Relaxed structures: I-42d ZnGeAs2(110) on C2/m MgMoO4(110)

2 cells of ZnGeAs2(110) on 2 of MgMoO4(110), with [1-11] along [001]; the film is strained by +5.0% and +0.5% in the plane and −1.0% along its normal. The learned potential PET-MAD placed the film on the substrate, for up to three pairs of terminations. DFT then relaxed up to 6 Å on each side of the interface, with the rest of the substrate held and the rest of the film rigid, and the same atoms of each slab alone.

The interface (48 As, 24 Ge, 24 Mg, 24 Mo, 96 O and 24 Zn atoms), relaxed in r2SCAN+rVV10:
240
Lattice="1.5586 6.8432 0 -13.7734 0 0 0 0 56" pbc="T T F"
O -8.261 4.83 6.501
O -1.375 4.83 6.501
O -8.611 0.81 6.731
O -1.724 0.81 6.731
O -6.587 2.544 6.756
O 0.299 2.544 6.756
O -10.639 3.111 6.931
O -3.753 3.111 6.931
O -12.357 5.367 6.936
O -5.47 5.367 6.936
O -11.443 0.213 6.993
O -4.556 0.213 6.993
Mg -8.633 2.883 6.96
Mg -1.746 2.883 6.96
Mg -13.455 0.488 7.128
Mg -6.568 0.488 7.128
Mo -8.282 6.407 7.281
Mo -1.395 6.407 7.281
Mo -12.217 3.679 7.432
Mo -5.33 3.679 7.432
O -8.772 3.067 8.931
O -1.885 3.067 8.931
O -7.988 6.157 8.989
O -1.101 6.157 8.989
O -13.155 0.652 9.086
O -6.268 0.652 9.086
O -12.422 3.63 9.165
O -5.536 3.63 9.165
Mo -9.012 2.995 10.648
Mo -2.126 2.995 10.648
Mo -12.897 0.252 10.757
Mo -6.01 0.252 10.757
Mg -7.749 6.198 11.025
Mg -0.863 6.198 11.025
O -9.775 6.378 11
O -2.888 6.378 11
O -8.863 1.319 11.133
O -1.976 1.319 11.133
O -10.59 3.532 11.111
O -3.703 3.532 11.111
O -5.69 5.842 11.117
O 1.197 5.842 11.117
Mg -12.572 3.787 11.198
Mg -5.685 3.787 11.198
O -7.788 4.106 11.453
O -0.901 4.106 11.453
O -12.881 1.812 11.654
O -5.995 1.812 11.654
O -7.569 6.262 13.13
O -0.682 6.262 13.13
O -12.662 3.969 13.331
O -5.776 3.969 13.331
Mg -7.879 4.287 13.586
Mg -0.992 4.287 13.586
Mg -12.694 1.882 13.738
Mg -5.808 1.882 13.738
O -7.87 2.239 13.695
O -0.983 2.239 13.695
O -11.593 6.76 13.729
O -4.707 6.76 13.729
O -10.666 1.673 13.817
O -3.779 1.673 13.817
O -9.87 4.514 13.792
O -2.984 4.514 13.792
Mo -9.094 0.965 14.06
Mo -2.208 0.965 14.06
Mo -11.466 5.067 14.201
Mo -4.579 5.067 14.201
O -7.916 4.522 15.586
O -1.029 4.522 15.586
O -8.836 0.556 15.733
O -1.949 0.556 15.733
O -12.446 2.078 15.754
O -5.559 2.078 15.754
O -11.808 4.955 15.9
O -4.921 4.955 15.9
Mo -8.258 4.41 17.286
Mo -1.371 4.41 17.286
Mo -12.188 1.669 17.427
Mo -5.301 1.669 17.427
Mg -8.588 0.752 17.749
Mg -1.701 0.752 17.749
O -10.616 0.961 17.67
O -3.729 0.961 17.67
O -9.853 4.963 17.695
O -2.967 4.963 17.695
O -13.412 0.395 17.792
O -6.526 0.395 17.792
O -8.13 2.718 17.758
O -1.243 2.718 17.758
Mg -11.845 5.19 17.901
Mg -4.958 5.19 17.901
O -7.061 5.509 18.156
O -0.174 5.509 18.156
O -12.154 3.215 18.358
O -5.268 3.215 18.358
O -8.401 0.822 19.832
O -1.514 0.822 19.832
O -11.936 5.372 20.034
O -5.049 5.372 20.034
O -12.402 1.308 20.274
O -9.938 3.144 20.34
Mg -7.137 5.696 20.313
Mg -0.266 5.675 20.294
O -9.114 5.921 20.326
Mg -11.965 3.263 20.437
O -7.126 3.644 20.411
O -0.27 3.606 20.407
O -2.267 5.945 20.43
O -5.566 1.317 20.515
Mg -5.091 3.284 20.494
O -3.076 3.061 20.592
Mo -8.408 2.404 20.682
Mo -1.498 2.349 20.791
Mo -10.683 6.484 20.786
Mo -3.844 6.458 20.921
O -0.355 5.775 22.29
O -7.303 5.93 22.321
O -8.292 2.004 22.365
O -11.589 3.104 22.447
O -1.225 1.929 22.456
O -10.921 6.428 22.498
O -4.87 3.556 22.61
O -4.092 6.294 22.637
Mo -0.582 5.731 24.018
Mo -7.465 5.755 24.047
Mo -11.395 3.007 24.179
Mg -7.846 2.11 24.279
Mo -4.663 3.12 24.28
O -7.145 4.012 24.297
O -3.074 2.453 24.442
Mg -11.066 6.584 24.447
Mg -0.975 2.108 24.48
O -0.495 4.058 24.55
O -9.073 6.258 24.509
O -2.156 6.332 24.507
O -9.792 2.427 24.631
O -0.9 0.023 24.689
O -7.756 0.069 24.655
O -12.645 1.774 24.71
O -5.784 1.779 24.653
O -11.507 4.662 24.742
Mg -4.15 6.577 24.657
O -4.614 4.547 25.498
As -7.521 5.138 27.179
As -1.311 1.701 27.287
Ge -5.136 4.787 27.433
As -3.633 6.749 27.421
As -11.37 3.245 27.512
Zn -8.87 3.238 27.882
Zn -1.166 6.653 27.875
Ge -12.866 1.396 28.026
As -4.397 3.249 29.248
Zn -7.927 6.157 29.34
Ge -5.752 1.171 29.398
As -8.209 1.486 29.415
Zn -1.942 2.828 29.38
As -10.449 6.551 29.444
Ge -11.898 4.54 29.481
As -0.566 4.926 29.457
Zn -4.942 4.535 31.325
Zn -12.643 1.141 31.403
As -1.362 1.522 31.385
Ge -8.802 2.817 31.391
As -11.261 3.22 31.426
As -7.444 4.916 31.397
Ge -1.16 6.266 31.412
As -3.606 6.679 31.371
Zn -5.75 1.118 33.366
As -8.233 1.509 33.36
Ge -1.92 2.834 33.366
As -4.383 3.232 33.372
Zn -11.857 4.54 33.366
As -0.567 4.931 33.36
Ge -8.027 6.256 33.366
As -10.491 6.654 33.372
Ge -12.641 1.125 35.347
As -1.33 1.519 35.342
Zn -8.803 2.827 35.345
Ge -4.975 4.546 35.347
As -7.438 4.941 35.342
Zn -1.137 6.248 35.345
As -11.287 3.221 35.351
As -3.621 6.643 35.351
Ge -5.753 1.123 37.326
As -8.216 1.521 37.332
Zn -1.917 2.829 37.326
As -4.4 3.22 37.32
Ge -11.86 4.545 37.326
As -0.55 4.943 37.332
Zn -8.024 6.251 37.326
As -10.507 6.641 37.32
Zn -12.636 1.116 39.305
As -1.346 1.51 39.311
Ge -8.808 2.836 39.307
As -11.271 3.23 39.302
Zn -4.97 4.537 39.305
As -7.454 4.932 39.311
Ge -1.142 6.257 39.307
As -3.604 6.652 39.302
Zn -5.75 1.118 41.286
As -8.233 1.509 41.28
Ge -1.92 2.834 41.286
As -4.383 3.232 41.292
Zn -11.857 4.54 41.286
As -0.567 4.931 41.28
Ge -8.027 6.256 41.286
As -10.491 6.654 41.292
Ge -12.641 1.125 43.267
As -1.33 1.519 43.262
Zn -8.803 2.827 43.265
As -11.287 3.221 43.271
Ge -4.975 4.546 43.267
As -7.438 4.941 43.262
Zn -1.137 6.248 43.265
As -3.621 6.643 43.271
Ge -5.768 1.123 45.241
As -8.229 1.534 45.241
Zn -1.913 2.835 45.243
Ge -11.876 4.544 45.241
As -0.563 4.955 45.241
Zn -8.02 6.257 45.243
As -4.407 3.226 45.258
As -10.515 6.648 45.258
Ge -8.816 2.857 47.243
As -11.285 3.218 47.212
Ge -1.15 6.279 47.243
As -3.619 6.64 47.212
Zn -12.588 1.066 47.332
As -1.306 1.497 47.251
Zn -4.922 4.488 47.332
As -7.414 4.919 47.251
Ge -2.197 3.172 48.732
Ge -8.304 6.594 48.732
Zn -5.84 1.526 48.789
Zn -11.947 4.948 48.789
As -8.368 1.628 49.304
As -0.702 5.049 49.304
As -4.403 3.403 49.507
As -10.511 6.824 49.507

The strained slab of I-42d ZnGeAs2(110) alone (48 As, 24 Ge and 24 Zn atoms), relaxed in r2SCAN+rVV10:
96
Lattice="1.5586 6.8432 0 -13.7734 0 0 0 0 35.84" pbc="T T F"
As -1.351 1.697 6.733
As -7.458 5.119 6.733
As -11.408 3.326 6.958
As -3.742 6.748 6.959
Ge -12.915 1.442 7.513
Zn -8.901 3.258 7.47
Ge -5.249 4.864 7.513
Zn -1.235 6.679 7.47
Zn -1.852 2.777 8.915
Zn -7.96 6.199 8.915
Ge -5.772 1.137 9.004
As -8.228 1.514 9.028
As -4.359 3.191 8.983
Ge -11.88 4.559 9.004
As -0.562 4.935 9.027
As -10.466 6.612 8.983
Zn -12.631 1.135 10.992
As -1.359 1.509 10.983
Ge -8.821 2.825 11.004
As -11.275 3.247 10.988
Zn -4.965 4.557 10.992
As -7.467 4.931 10.983
Ge -1.155 6.247 11.004
As -3.609 6.668 10.988
Zn -5.754 1.115 12.969
As -8.237 1.505 12.963
Ge -1.924 2.83 12.969
As -4.387 3.228 12.975
Zn -11.861 4.536 12.969
As -0.571 4.927 12.963
Ge -8.031 6.252 12.969
As -10.495 6.65 12.975
As -1.334 1.516 14.945
Zn -8.807 2.823 14.948
As -7.442 4.937 14.945
Zn -1.141 6.245 14.948
Ge -12.645 1.121 14.95
As -11.291 3.217 14.954
Ge -4.979 4.543 14.95
As -3.625 6.639 14.954
Ge -5.757 1.119 16.929
As -8.22 1.518 16.935
Zn -1.921 2.825 16.929
As -4.404 3.216 16.923
Ge -11.864 4.541 16.929
As -0.554 4.939 16.935
Zn -8.028 6.247 16.929
As -10.511 6.638 16.923
Zn -12.64 1.112 18.908
As -1.351 1.506 18.914
Ge -8.812 2.832 18.91
As -11.275 3.227 18.905
Zn -4.974 4.534 18.908
As -7.458 4.928 18.914
Ge -1.146 6.254 18.91
As -3.609 6.648 18.905
Zn -5.754 1.115 20.889
As -8.237 1.505 20.883
Ge -1.924 2.83 20.889
As -4.387 3.228 20.895
Zn -11.861 4.536 20.889
As -0.571 4.927 20.883
Ge -8.031 6.252 20.889
As -10.495 6.65 20.895
Ge -12.645 1.121 22.87
As -1.334 1.516 22.865
Zn -8.807 2.823 22.868
As -11.291 3.217 22.874
Ge -4.979 4.543 22.87
As -7.442 4.937 22.865
Zn -1.141 6.245 22.868
As -3.625 6.639 22.874
Ge -5.773 1.119 24.844
As -8.233 1.53 24.845
Zn -1.917 2.832 24.846
Ge -11.88 4.54 24.844
As -0.567 4.952 24.845
Zn -8.024 6.253 24.846
As -4.411 3.223 24.861
As -10.519 6.644 24.861
Ge -8.82 2.853 26.846
As -11.289 3.215 26.815
Ge -1.154 6.275 26.846
As -3.623 6.636 26.815
Zn -12.592 1.063 26.935
As -1.31 1.493 26.854
Zn -4.926 4.484 26.935
As -7.418 4.915 26.854
Ge -2.201 3.168 28.335
Ge -8.309 6.59 28.335
Zn -5.844 1.523 28.392
Zn -11.951 4.944 28.392
As -8.372 1.624 28.907
As -0.706 5.045 28.907
As -4.407 3.399 29.11
As -10.515 6.821 29.11
